Relaxed structures from a DFT study of a Ga dangling bond (backed by three N) near the interface of Al2O3 on Al0.25Ga0.75N(0001)

They can include metastable forms and reference structures, such as a clean host or a free molecule. Learned potentials proposed many of the starting structures, and made any amorphous part.

A reaction's end (Al71Ga56H6N75O80), relaxed in r2SCAN:
288
Lattice="11.4785 0 0 -0.4415 11.47 0 -0.3357 -0.4538 23.5157" pbc="T T T"
N 3.489 0.895 0.015
N 5.575 3.186 0.038
N 8.718 2.405 0.144
N 2.526 4.009 0.119
N 10.944 4.804 0.107
N 7.839 5.503 0.062
N 0.797 10.1 0.058
N 0.352 1.692 0.191
N 4.707 6.298 0.2
N 6.916 8.6 0.182
N 6.532 0.171 0.31
N 1.73 7.09 0.27
N 10.036 7.852 0.319
N 3.942 9.335 0.252
N 9.11 10.928 0.328
Al 5.171 1.468 0.723
Ga 2.178 2.188 0.716
Ga 10.469 3.015 0.74
Ga 7.345 3.728 0.679
Ga 4.319 4.472 0.761
Ga 1.214 5.263 0.795
Ga 9.565 6.008 0.801
Ga 6.534 6.769 0.774
Al 3.481 7.58 0.84
Ga 0.349 8.362 0.843
Ga 2.561 10.633 0.754
Ga 10.952 11.349 0.8
Al 8.278 0.728 0.873
Ga 8.662 9.099 0.894
Al 5.66 9.845 0.853
N 5.164 1.404 2.668
N 2.146 2.181 2.692
N 10.507 2.983 2.696
N 7.39 3.739 2.682
N 4.307 4.503 2.721
N 1.232 5.318 2.749
N 6.513 6.812 2.73
N 3.389 7.572 2.728
N 5.652 9.907 2.741
N 2.544 10.682 2.716
N 10.941 11.384 2.744
N 8.232 0.696 2.754
N 9.604 6.027 2.755
N 0.386 8.32 2.785
N 8.716 9.104 2.811
Al 6.494 0.197 3.334
Al 3.435 0.945 3.329
Ga 0.359 1.712 3.341
Ga 8.727 2.489 3.344
Ga 5.629 3.206 3.309
Ga 2.539 3.989 3.333
Ga 7.824 5.517 3.345
Ga 4.743 6.296 3.344
Ga 3.861 9.377 3.34
Ga 10.943 4.761 3.366
Al 1.674 7.058 3.366
Ga 10.062 7.82 3.372
Ga 6.942 8.593 3.396
Ga 0.801 10.128 3.387
Ga 9.155 10.905 3.384
N 6.514 0.197 5.238
N 3.398 0.913 5.247
N 0.308 1.739 5.299
N 8.777 2.495 5.307
N 5.633 3.23 5.268
N 2.535 3.993 5.288
N 10.921 4.726 5.326
N 7.803 5.567 5.299
N 4.787 6.332 5.302
N 1.657 7.054 5.264
N 10.027 7.856 5.324
N 6.979 8.58 5.348
N 3.831 9.405 5.293
N 0.819 10.144 5.334
N 9.163 10.857 5.341
Ga 11.385 -0.063 5.945
Ga 8.277 0.7 5.917
Ga 5.166 1.448 5.894
Ga 2.092 2.209 5.936
Al 10.505 2.979 5.926
Ga 7.402 3.758 5.893
Ga 4.311 4.524 5.881
Ga 1.216 5.274 5.938
Ga 9.599 6.043 5.908
Al 6.521 6.825 5.899
Ga 3.421 7.598 5.905
Ga 0.34 8.345 5.927
Al 8.725 9.1 5.916
Ga 5.624 9.885 5.906
Al 2.543 10.65 5.918
N 5.152 1.467 7.85
N 10.506 2.934 7.832
N 7.422 3.736 7.84
N 4.263 4.516 7.823
N 6.524 6.834 7.787
N 8.742 9.112 7.813
N 2.559 10.629 7.82
N -0.062 -0.028 7.905
N 8.28 0.736 7.892
N 2.053 2.247 7.915
N 1.25 5.25 7.912
N 9.611 6.033 7.851
N 3.426 7.645 7.858
N 0.341 8.339 7.876
N 5.575 9.898 7.859
Al 8.75 2.512 8.41
Ga 5.624 3.261 8.432
Ga 4.75 6.321 8.405
Ga 6.952 8.638 8.436
Ga 6.484 0.211 8.485
Ga 3.387 0.943 8.511
Al 0.324 1.712 8.532
Al 2.566 3.99 8.469
Ga 10.909 4.747 8.492
Ga 7.831 5.55 8.456
Ga 1.673 7.076 8.496
Ga 10.053 7.812 8.495
Al 3.844 9.397 8.464
Ga 0.8 10.117 8.532
Ga 9.2 10.89 8.467
N 8.784 2.566 10.28
N 4.757 6.303 10.325
N 5.599 3.294 10.369
N 2.646 4 10.377
N 7.803 5.573 10.402
N 10.054 7.787 10.442
N 6.922 8.726 10.374
N 3.839 9.437 10.36
N 9.204 10.893 10.424
N 6.467 0.232 10.484
N 3.366 0.911 10.485
N 0.294 1.703 10.483
N 10.885 4.735 10.459
N 1.685 7.061 10.468
N 0.832 10.075 10.498
Ga 8.303 0.766 10.809
Ga 7.393 3.762 10.934
Ga 1.238 5.231 10.885
Ga 5.115 1.548 11.041
Al 10.47 2.974 11.046
Al 4.372 4.585 10.975
Ga 6.49 6.888 10.956
Ga 3.483 7.616 10.976
Ga 8.734 9.116 10.993
Al 5.571 9.923 10.995
Ga 2.075 2.253 11.068
Ga 0.331 8.283 11.139
Al 2.537 10.62 11.113
Ga -0.078 -0.153 11.194
Ga 9.538 6.031 11.155
O 8.726 1.165 12.555
O 4.725 4.771 12.73
O 1.22 5.038 12.716
O 6.577 7.368 12.722
O 5.246 9.907 12.728
O 7.321 3.441 12.765
O 3.84 7.464 12.782
O 9.053 8.958 12.823
O 4.743 2.027 12.867
O 10.476 3.084 12.852
O 2.546 10.791 12.908
O 1.878 2.448 12.988
O 9.005 6.127 12.979
O 0.226 7.894 13.039
O -0.278 10.732 12.995
H 8.608 0.415 13.144
H 7.005 10.728 13.527
Al 5.697 3.414 13.621
Al 8.14 7.634 13.566
H 7.7 10.464 13.555
Al 8.798 2.724 13.667
Al 0.534 3.621 13.674
Al 5.277 8.281 13.707
Al 3.957 6.007 13.807
Al 0.842 6.403 13.783
Al 4.108 10.755 13.869
Al 3.318 2.19 13.992
Al 10.557 9.18 13.962
Al 1.109 11.16 14.18
O -0.347 5.345 14.581
Al 9.333 5.661 14.743
O 2.388 6.192 14.68
O 4.108 3.596 14.826
O 6.946 8.533 14.777
O 5.561 0.377 14.853
O 8.71 1.327 14.91
O 5.081 6.755 14.914
O 4.209 9.302 14.878
O 3.119 0.681 14.979
O 9.004 3.915 14.967
O 9.612 7.59 14.972
O 0.434 0.799 15.097
O 6.617 2.9 15.109
O 0.734 9.652 15.123
O 9.445 10.18 15.147
Al 10.179 0.417 15.407
O 0.878 3.357 15.411
Al 7.025 1.107 15.522
O 7.525 5.834 15.472
Al 7.969 9.518 15.891
Al 6.497 7.192 16.006
Al 7.519 4.118 16.13
Al -0.115 4.736 16.328
Al 4.513 0.752 16.378
Al 2.339 6.357 16.445
O 7.227 10.962 16.491
Al 0.585 1.933 16.583
Al 4.356 3.885 16.571
Al 4.024 9.027 16.573
O 9.738 5.662 16.786
O 2.502 8.105 16.755
Al 0.985 9.125 16.777
O 10.406 1.187 16.94
O 0.719 6.143 16.896
Al 9.658 7.449 16.89
O 7.986 8.115 16.985
O 6.133 1.337 17.102
O 3.812 2.284 17.109
O 5.938 4.45 17.21
O 5.304 7.934 17.22
O 3.266 5.123 17.298
O 10.8 8.78 17.291
O 3.947 10.659 17.315
O -0.207 3.403 17.55
O 8.493 3.683 17.635
Al 7.152 0.287 17.989
O 1.55 1.338 18.023
Al 9.617 2.377 17.97
O 1.564 9.817 18.368
Al 9.076 5.235 18.537
O 8.477 1.123 18.684
Al 3.256 2.234 18.794
O 9.729 7.095 18.839
Al 5.066 7.579 18.944
Al 5.891 4.546 19.029
Al 10.277 9.211 18.966
Al 1.527 -0.081 19.121
O 5.894 10.699 19.133
O 2.102 3.598 19.211
Al 2.929 5.221 19.245
O 8.68 10.018 19.192
Al 4.083 10.568 19.234
O -0.626 10.919 19.206
Al 0.278 3.367 19.343
O 4.651 5.917 19.309
O 3.74 8.728 19.267
O 1.688 6.56 19.358
O 3.412 0.532 19.484
O 10.557 2.073 19.512
O 4.784 3.196 19.515
O 10.637 4.835 19.491
Al 1.94 8.363 19.521
Al 9.854 0.396 19.565
O 7.529 5.11 19.56
Al -0.185 6.567 19.678
Al 7.114 9.589 19.723
O 6.496 7.999 19.805
O 0.112 8.421 19.941
O 1.586 -0.338 21.028
O 6.702 1.988 21.215
O 0.545 3.535 21.223
O 3.039 5.043 21.174
O 3.978 10.528 21.203
O 9.288 0.522 21.291
O 2.038 8.588 21.343
O 3.403 2.212 21.432
Al 5.218 2.856 21.402
O 5.789 4.676 21.421
O 10.811 6.288 21.448
O 8.924 3.765 21.468
Al 7.583 5.044 21.5
O 7.24 9.665 21.493
Al 3.186 0.385 21.551
O 8.014 6.839 21.598
O 4.816 7.559 21.596
O 10.019 9.197 21.616
Al 0.467 9.522 21.624
Al 10.582 4.466 21.704
Al 8.324 2.034 21.759
Al 2.235 3.561 21.753
Al 4.465 5.813 21.847
Al 6.619 7.988 21.753
Al 3.66 8.919 21.904
Al 9.624 7.458 22.006
Al 8.744 10.393 22.026
H 0.011 1.215 22.685
H 6.222 -0.298 22.8
H 1.36 6.658 22.765

A reaction's end (Al71Ga56H6N75O80), relaxed in r2SCAN:
288
Lattice="11.4785 0 0 -0.4415 11.47 0 -0.3357 -0.4538 23.5157" pbc="T T T"
N 3.491 0.889 0.019
N 5.577 3.181 0.042
N 2.528 4.003 0.125
N 10.947 4.799 0.114
N 7.842 5.499 0.067
N 0.801 10.095 0.063
N 0.354 1.687 0.198
N 8.72 2.401 0.15
N 4.709 6.294 0.205
N 6.919 8.596 0.186
N 6.534 0.167 0.317
N 1.732 7.085 0.278
N 10.039 7.848 0.323
N 3.945 9.331 0.256
N 9.113 10.924 0.332
Al 5.174 1.463 0.73
Ga 2.18 2.182 0.726
Ga 10.472 3.01 0.749
Ga 7.347 3.724 0.688
Ga 4.322 4.467 0.768
Ga 1.218 5.258 0.804
Ga 9.568 6.004 0.809
Ga 6.537 6.767 0.782
Al 3.484 7.576 0.847
Ga 2.564 10.628 0.763
Ga 10.955 11.344 0.808
Al 8.281 0.723 0.881
Ga 0.351 8.357 0.852
Ga 8.665 9.094 0.901
Al 5.663 9.84 0.862
N 5.166 1.398 2.674
N 2.149 2.174 2.701
N 10.51 2.976 2.703
N 7.392 3.733 2.689
N 4.31 4.496 2.728
N 6.516 6.808 2.738
N 3.392 7.567 2.735
N 5.655 9.9 2.749
N 2.547 10.675 2.725
N 8.234 0.689 2.76
N 1.234 5.311 2.757
N 9.606 6.022 2.763
N 0.387 8.314 2.794
N 8.718 9.097 2.818
N 10.943 11.377 2.751
Al 6.497 0.191 3.343
Al 3.439 0.939 3.34
Ga 5.632 3.198 3.32
Ga 2.542 3.982 3.342
Ga 0.36 1.704 3.353
Ga 8.729 2.482 3.354
Ga 10.944 4.754 3.376
Ga 7.826 5.51 3.356
Ga 4.747 6.29 3.352
Al 1.676 7.052 3.374
Ga 10.062 7.814 3.384
Ga 6.945 8.588 3.411
Ga 3.865 9.372 3.352
Ga 0.802 10.123 3.398
Ga 9.157 10.898 3.394
N 6.516 0.189 5.245
N 3.403 0.905 5.259
N 0.309 1.729 5.311
N 8.779 2.486 5.313
N 5.636 3.219 5.279
N 2.538 3.984 5.296
N 10.922 4.717 5.336
N 7.804 5.558 5.308
N 4.79 6.323 5.31
N 1.659 7.046 5.272
N 10.026 7.85 5.337
N 3.837 9.398 5.306
N 0.819 10.137 5.345
N 9.165 10.848 5.348
N 6.981 8.576 5.365
Ga 8.279 0.69 5.929
Ga 5.174 1.436 5.913
Ga 2.094 2.199 5.945
Al 10.503 2.969 5.941
Ga 7.407 3.746 5.908
Ga 4.314 4.514 5.888
Ga 1.218 5.264 5.946
Ga 9.599 6.034 5.918
Al 6.524 6.817 5.91
Ga 3.424 7.59 5.913
Ga 0.341 8.336 5.934
Al 8.728 9.098 5.939
Ga 5.628 9.885 5.929
Al 2.545 10.643 5.928
Ga 11.38 -0.072 5.964
N 10.504 2.92 7.847
N 4.265 4.506 7.83
N 6.526 6.823 7.798
N 8.745 9.115 7.84
N 2.559 10.619 7.829
N -0.07 -0.04 7.925
N 8.283 0.724 7.889
N 5.164 1.451 7.869
N 2.057 2.235 7.925
N 7.427 3.72 7.854
N 1.251 5.238 7.92
N 9.612 6.023 7.861
N 3.429 7.636 7.865
N 0.342 8.327 7.883
N 5.582 9.902 7.887
Al 8.747 2.478 8.445
Ga 5.626 3.248 8.439
Ga 4.751 6.31 8.411
Ga 6.952 8.63 8.446
Ga 6.518 0.219 8.544
Ga 3.394 0.932 8.517
Al 0.326 1.701 8.543
Al 2.569 3.979 8.476
Ga 10.907 4.732 8.501
Ga 7.833 5.535 8.466
Ga 1.675 7.065 8.5
Ga 10.053 7.803 8.501
Al 3.847 9.389 8.47
Ga 0.797 10.107 8.534
Ga 9.182 10.906 8.521
N 8.779 2.524 10.298
N 4.755 6.29 10.331
N 5.599 3.282 10.375
N 2.65 3.988 10.385
N 7.801 5.555 10.416
N 6.919 8.708 10.386
N 3.837 9.42 10.366
N 6.494 0.237 10.54
N 3.369 0.896 10.492
N 0.299 1.689 10.494
N 10.887 4.718 10.47
N 1.685 7.046 10.471
N 10.056 7.767 10.451
N 0.834 10.056 10.499
N 9.2 10.89 10.478
Ga 7.407 3.724 10.912
Ga 1.239 5.216 10.888
Ga 5.122 1.532 11.044
Al 10.457 2.95 11.043
Al 4.38 4.57 10.979
Ga 6.487 6.87 10.961
Ga 3.48 7.597 10.983
Ga 8.738 9.097 10.98
Al 5.567 9.916 10.984
Ga 2.079 2.239 11.067
Ga 0.333 8.268 11.139
Al 2.534 10.604 11.107
Ga -0.071 -0.173 11.192
Ga 8.332 0.721 11.166
Ga 9.538 6.01 11.161
H 9.03 1.352 12.462
O 7.344 3.348 12.747
O 4.758 4.754 12.733
O 1.246 5.034 12.725
O 6.556 7.353 12.732
O 5.187 9.864 12.735
O 3.817 7.418 12.795
O 9.049 8.924 12.833
O 4.743 2.015 12.873
O 10.496 3.095 12.858
O 2.519 10.761 12.902
O 1.888 2.44 12.992
O 8.999 6.107 12.993
O 0.232 7.878 13.044
O -0.291 10.707 12.997
O 7.423 10.951 12.978
H 8.136 10.288 13.124
H 6.562 10.469 13.059
Al 5.712 3.389 13.611
Al 8.119 7.6 13.573
Al 8.839 2.783 13.666
Al 0.562 3.616 13.673
Al 5.232 8.241 13.72
Al 3.959 5.958 13.827
Al 0.862 6.396 13.789
Al 4.049 10.749 13.901
Al 3.325 2.18 13.994
Al 10.572 9.146 13.976
Al 1.101 11.134 14.166
O -0.334 5.352 14.591
O 8.726 1.327 14.732
O 2.394 6.171 14.704
O 5.572 0.346 14.834
O 4.102 3.601 14.825
Al 9.35 5.675 14.766
O 6.94 8.555 14.761
O 5.08 6.744 14.923
O 4.179 9.281 14.89
O 3.149 0.645 14.958
O 9.011 3.932 14.985
O 9.618 7.59 14.982
O 0.45 0.792 15.071
O 6.625 2.902 15.1
O 0.738 9.632 15.123
O 9.46 10.175 15.118
Al 10.173 0.428 15.306
Al 7.064 1.077 15.434
O 0.884 3.352 15.41
O 7.527 5.849 15.472
Al 7.99 9.523 15.866
Al 6.499 7.207 16.01
Al 7.513 4.121 16.134
Al -0.109 4.731 16.332
Al 4.553 0.745 16.368
O 7.279 10.992 16.441
Al 2.339 6.344 16.467
Al 0.571 1.923 16.563
Al 4.364 3.876 16.572
Al 4.015 9.02 16.59
O 10.36 1.222 16.846
O 9.74 5.666 16.789
O 2.497 8.093 16.773
Al 0.983 9.119 16.784
O 0.723 6.128 16.924
Al 9.655 7.451 16.906
O 6.169 1.334 17.048
O 7.984 8.131 16.976
O 3.83 2.267 17.102
O 5.942 4.448 17.211
O 5.306 7.933 17.224
O 3.273 5.108 17.308
O 10.798 8.78 17.296
O 3.959 10.659 17.313
O -0.207 3.395 17.546
O 8.494 3.684 17.636
Al 7.175 0.288 17.95
O 1.543 1.325 17.996
Al 9.619 2.372 17.952
O 1.567 9.814 18.367
Al 9.078 5.228 18.541
O 8.49 1.114 18.672
Al 3.26 2.229 18.783
O 9.727 7.094 18.841
Al 5.894 4.544 19.033
Al 5.07 7.578 18.951
Al 10.281 9.212 18.972
Al 1.529 -0.081 19.112
O 5.906 10.708 19.105
O 2.104 3.586 19.209
O 8.683 10.016 19.198
Al 4.092 10.574 19.231
O -0.625 10.922 19.195
Al 0.279 3.364 19.339
Al 2.935 5.21 19.253
O 4.656 5.916 19.313
O 3.746 8.733 19.263
O 1.698 6.555 19.368
O 3.409 0.532 19.477
O 10.566 2.061 19.491
O 4.784 3.193 19.512
O 10.642 4.832 19.486
Al 1.946 8.361 19.523
Al 9.854 0.393 19.569
O 7.532 5.108 19.564
Al -0.18 6.563 19.677
Al 7.113 9.6 19.726
O 6.5 8.008 19.807
O 0.117 8.418 19.941
O 1.587 -0.34 21.026
O 6.705 1.987 21.216
O 0.546 3.529 21.222
O 3.045 5.032 21.178
O 3.984 10.529 21.199
O 9.292 0.523 21.294
O 2.044 8.59 21.343
O 3.407 2.206 21.436
Al 5.22 2.852 21.409
O 5.791 4.673 21.423
O 10.812 6.282 21.447
O 8.928 3.762 21.471
Al 7.586 5.042 21.507
O 7.238 9.671 21.497
Al 3.186 0.381 21.555
O 8.016 6.838 21.6
O 4.818 7.557 21.596
O 10.022 9.195 21.616
Al 0.472 9.52 21.629
Al 10.587 4.462 21.713
Al 8.325 2.033 21.767
Al 2.236 3.552 21.76
Al 6.622 7.989 21.757
Al 4.468 5.809 21.852
Al 3.666 8.92 21.908
Al 9.627 7.455 22.01
Al 8.747 10.392 22.031
H 0.014 1.21 22.692
H 6.226 -0.303 22.807
H 1.362 6.653 22.772

A reaction's end (Al71Ga56H6N75O80), relaxed in r2SCAN:
288
Lattice="11.4785 0 0 -0.4415 11.47 0 -0.3357 -0.4538 23.5157" pbc="T T T"
N 3.493 0.889 0.019
N 5.578 3.179 0.042
N 8.721 2.398 0.148
N 2.529 4.002 0.123
N 10.947 4.797 0.111
N 7.842 5.496 0.066
N 0.801 10.094 0.062
N 0.355 1.685 0.195
N 4.71 6.291 0.204
N 6.919 8.593 0.186
N 6.535 0.165 0.314
N 1.733 7.083 0.274
N 10.039 7.845 0.323
N 3.945 9.328 0.256
N 9.113 10.922 0.331
Al 5.175 1.461 0.727
Ga 2.181 2.182 0.72
Ga 10.472 3.009 0.744
Ga 7.348 3.721 0.683
Ga 4.322 4.465 0.765
Ga 1.218 5.256 0.799
Ga 9.568 6.002 0.805
Ga 6.537 6.763 0.778
Al 3.484 7.573 0.844
Ga 0.353 8.355 0.847
Ga 2.564 10.626 0.758
Ga 10.955 11.342 0.804
Al 8.281 0.721 0.877
Ga 8.665 9.092 0.898
Al 5.663 9.838 0.857
N 5.167 1.398 2.672
N 2.149 2.175 2.696
N 10.51 2.976 2.7
N 7.393 3.732 2.686
N 4.31 4.496 2.725
N 6.516 6.805 2.733
N 3.392 7.565 2.732
N 5.655 9.9 2.745
N 2.547 10.675 2.72
N 10.944 11.377 2.748
N 8.235 0.689 2.758
N 1.235 5.311 2.753
N 9.607 6.021 2.759
N 0.389 8.313 2.789
N 8.719 9.097 2.815
Al 6.498 0.191 3.338
Al 3.438 0.939 3.333
Ga 0.362 1.705 3.345
Ga 8.73 2.482 3.348
Ga 5.632 3.2 3.313
Ga 2.543 3.982 3.337
Ga 7.827 5.511 3.35
Ga 4.747 6.289 3.348
Ga 3.864 9.371 3.344
Ga 10.946 4.755 3.37
Al 1.677 7.052 3.37
Ga 10.065 7.813 3.376
Ga 6.945 8.586 3.4
Ga 0.804 10.121 3.391
Ga 9.158 10.899 3.388
N 6.517 0.19 5.242
N 3.401 0.906 5.252
N 0.311 1.732 5.303
N 8.78 2.488 5.311
N 5.636 3.223 5.272
N 2.538 3.986 5.292
N 10.925 4.72 5.33
N 7.806 5.561 5.303
N 4.79 6.325 5.306
N 1.66 7.048 5.268
N 10.03 7.85 5.328
N 3.834 9.398 5.297
N 0.822 10.137 5.338
N 9.166 10.85 5.345
N 6.982 8.574 5.352
Ga 11.388 -0.07 5.95
Ga 8.28 0.694 5.922
Ga 5.17 1.442 5.898
Ga 2.095 2.202 5.94
Al 10.507 2.973 5.931
Ga 7.405 3.751 5.897
Ga 4.314 4.517 5.885
Ga 1.22 5.267 5.942
Ga 9.602 6.037 5.912
Al 6.524 6.819 5.903
Ga 3.424 7.591 5.91
Ga 0.343 8.338 5.931
Al 8.728 9.094 5.921
Ga 5.627 9.878 5.91
Al 2.546 10.644 5.922
N 10.509 2.927 7.836
N 7.425 3.729 7.844
N 4.266 4.509 7.827
N 6.527 6.827 7.792
N 8.745 9.105 7.817
N 2.562 10.623 7.824
N -0.059 -0.035 7.91
N 8.284 0.729 7.896
N 5.155 1.461 7.854
N 2.056 2.24 7.919
N 1.253 5.243 7.916
N 9.614 6.026 7.855
N 3.429 7.638 7.862
N 0.344 8.332 7.88
N 5.578 9.891 7.863
Al 8.753 2.505 8.415
Ga 5.627 3.254 8.436
Ga 4.753 6.314 8.41
Ga 6.955 8.632 8.441
Ga 6.487 0.204 8.489
Ga 3.39 0.937 8.515
Al 0.327 1.706 8.536
Al 2.569 3.983 8.473
Ga 10.912 4.74 8.496
Ga 7.834 5.544 8.46
Ga 1.676 7.07 8.5
Ga 10.056 7.805 8.499
Al 3.847 9.39 8.469
Ga 0.803 10.111 8.536
Ga 9.203 10.883 8.471
N 8.787 2.559 10.284
N 4.76 6.296 10.329
N 5.602 3.287 10.373
N 2.648 3.993 10.382
N 7.806 5.567 10.406
N 10.057 7.78 10.446
N 6.925 8.719 10.378
N 3.842 9.43 10.364
N 9.207 10.886 10.429
N 6.47 0.225 10.488
N 3.369 0.904 10.489
N 0.297 1.697 10.487
N 10.887 4.729 10.463
N 1.688 7.054 10.472
N 0.835 10.069 10.503
Ga 8.305 0.759 10.813
Ga 7.396 3.756 10.939
Ga 1.24 5.225 10.889
Ga 5.118 1.542 11.045
Al 4.375 4.578 10.979
Ga 6.493 6.881 10.96
Ga 3.486 7.61 10.98
Ga 8.737 9.109 10.997
Al 5.574 9.917 10.999
Ga 2.078 2.246 11.072
Al 10.473 2.967 11.051
Ga 0.334 8.276 11.143
Al 2.54 10.613 11.117
Ga -0.075 -0.16 11.198
Ga 9.541 6.025 11.159
O 8.724 1.16 12.559
O 4.727 4.765 12.734
O 1.222 5.032 12.721
O 6.581 7.361 12.726
O 5.25 9.9 12.732
O 7.325 3.437 12.769
O 3.844 7.458 12.786
O 9.056 8.952 12.827
O 4.746 2.02 12.871
O 10.479 3.076 12.856
O 2.55 10.784 12.912
O 1.881 2.442 12.992
O 9.008 6.12 12.983
O 0.229 7.888 13.044
O -0.275 10.726 12.999
H 8.61 0.41 13.149
H 7.008 10.72 13.534
Al 5.7 3.408 13.625
Al 8.143 7.628 13.57
H 7.704 10.457 13.561
Al 8.801 2.718 13.671
Al 0.537 3.614 13.678
Al 5.28 8.275 13.711
Al 3.96 6.001 13.811
Al 0.845 6.396 13.787
Al 4.111 10.749 13.873
Al 3.322 2.183 13.996
Al 10.561 9.173 13.966
Al 1.113 11.154 14.184
O -0.343 5.338 14.585
Al 9.336 5.654 14.747
O 2.391 6.185 14.684
O 4.112 3.589 14.831
O 6.949 8.526 14.781
O 5.564 0.371 14.857
O 8.714 1.321 14.914
O 5.084 6.748 14.918
O 4.212 9.295 14.882
O 3.122 0.674 14.984
O 9.007 3.909 14.971
O 9.616 7.583 14.976
O 0.437 0.792 15.101
O 6.621 2.893 15.112
O 0.738 9.645 15.127
O 9.449 10.174 15.151
Al 10.183 0.41 15.411
O 0.881 3.35 15.415
Al 7.029 1.099 15.525
O 7.528 5.828 15.476
Al 7.972 9.511 15.895
Al 6.5 7.186 16.011
Al 7.522 4.111 16.134
Al -0.112 4.73 16.332
Al 4.517 0.745 16.381
Al 2.342 6.35 16.449
O 7.23 10.955 16.494
Al 0.589 1.927 16.588
Al 4.36 3.878 16.575
Al 4.027 9.02 16.577
O 9.742 5.655 16.791
O 2.505 8.099 16.759
Al 0.988 9.118 16.781
O 10.409 1.18 16.945
O 0.723 6.137 16.901
Al 9.662 7.442 16.894
O 7.989 8.108 16.989
O 6.136 1.33 17.105
O 3.815 2.277 17.113
O 5.941 4.443 17.214
O 5.307 7.927 17.224
O 3.269 5.116 17.302
O 10.804 8.773 17.296
O 3.95 10.652 17.319
O -0.204 3.396 17.554
O 8.496 3.676 17.64
Al 7.155 0.281 17.993
O 1.554 1.332 18.027
Al 9.62 2.371 17.974
O 1.567 9.81 18.372
Al 9.079 5.228 18.541
O 8.48 1.116 18.688
Al 3.259 2.228 18.798
O 9.732 7.088 18.843
Al 5.069 7.572 18.948
Al 5.894 4.539 19.033
Al 10.281 9.204 18.97
Al 1.53 -0.087 19.125
O 5.897 10.692 19.136
O 2.106 3.591 19.215
Al 2.932 5.214 19.249
O 8.683 10.011 19.195
Al 4.086 10.561 19.238
O -0.622 10.912 19.21
Al 0.281 3.361 19.347
O 4.654 5.91 19.312
O 3.743 8.721 19.271
O 1.691 6.553 19.362
O 3.416 0.525 19.488
O 10.56 2.066 19.516
O 4.787 3.189 19.519
O 10.64 4.829 19.495
Al 1.944 8.357 19.525
Al 9.857 0.39 19.569
O 7.532 5.103 19.564
Al -0.181 6.56 19.682
Al 7.117 9.582 19.726
O 6.5 7.993 19.808
O 0.116 8.415 19.945
O 1.589 -0.345 21.032
O 6.705 1.981 21.218
O 0.548 3.528 21.227
O 3.042 5.036 21.178
O 3.981 10.521 21.207
O 9.291 0.516 21.295
O 2.041 8.581 21.347
O 3.406 2.206 21.436
Al 5.221 2.849 21.406
O 5.792 4.67 21.425
O 8.927 3.758 21.472
Al 7.587 5.037 21.504
O 10.814 6.281 21.452
O 7.243 9.658 21.497
Al 3.189 0.378 21.555
O 8.017 6.832 21.602
O 4.819 7.552 21.6
O 10.022 9.19 21.619
Al 0.47 9.515 21.628
Al 10.585 4.459 21.708
Al 8.327 2.028 21.763
Al 2.238 3.554 21.757
Al 6.622 7.981 21.757
Al 4.468 5.806 21.851
Al 3.663 8.912 21.908
Al 9.627 7.452 22.01
Al 8.747 10.387 22.029
H 0.014 1.208 22.689
H 6.225 -0.305 22.804
H 1.363 6.652 22.769
